Relaxed point defects in CdCa3S4 (Pm-3m)

Each is one defect in a periodic cell, named by the atoms that it adds and removes. Nearby atoms may have rearranged, and its site needn't be the most stable one. Unless it was free, the lattice is the bulk crystal's, which may come from another functional.

One S vacancy (Ca24Cd8S31), relaxed in r2SCAN+rVV10:
63
Lattice="11.2326 0 0 0 11.2326 0 0 0 11.2326" pbc="T T T"
Cd 0.897 0 0
Cd 6.022 0 0
S 8.615 0 0
S 5.599 2.703 0
Ca 8.451 2.798 0
Ca 2.812 2.889 0
S 0.028 3.001 0
S 2.945 5.616 0
Cd 5.639 5.616 0
S 8.324 5.616 0
Cd 11.192 5.616 0
S 0.028 8.232 0
Ca 2.812 8.344 0
Ca 8.451 8.434 0
S 5.599 8.53 0
S 5.599 0 2.702
Ca 8.451 0 2.798
S 2.811 2.783 2.783
Ca 5.626 2.807 2.806
S 8.428 2.805 2.805
Ca 11.23 2.813 2.813
Ca 2.815 5.616 2.819
S 5.616 5.616 2.793
Ca 8.424 5.616 2.812
S 2.811 8.45 2.783
Ca 5.626 8.426 2.806
S 8.428 8.428 2.805
Ca 11.23 8.42 2.813
Ca 2.812 0 2.889
S 0.009 5.616 2.872
S 0.028 0 3
S 2.945 0 5.616
Cd 5.639 0 5.616
S 8.324 0 5.616
Cd 11.192 0 5.616
Ca 2.815 2.819 5.616
S 5.616 2.793 5.616
Ca 8.424 2.813 5.616
S 0.009 2.872 5.616
S 2.898 5.616 5.616
Cd 5.63 5.616 5.616
S 8.353 5.616 5.616
Cd 11.222 5.616 5.616
S 0.009 8.361 5.616
Ca 2.815 8.414 5.616
S 5.616 8.439 5.616
Ca 8.424 8.42 5.616
S 0.028 0 8.232
Ca 2.812 0 8.343
Ca 8.451 0 8.434
S 2.811 2.783 8.45
Ca 5.626 2.807 8.426
S 8.428 2.805 8.428
Ca 11.23 2.813 8.42
S 0.009 5.616 8.36
Ca 2.815 5.616 8.414
S 5.616 5.616 8.439
Ca 8.424 5.616 8.42
S 2.811 8.45 8.45
Ca 5.626 8.426 8.426
S 8.428 8.428 8.428
Ca 11.23 8.42 8.42
S 5.599 0 8.53
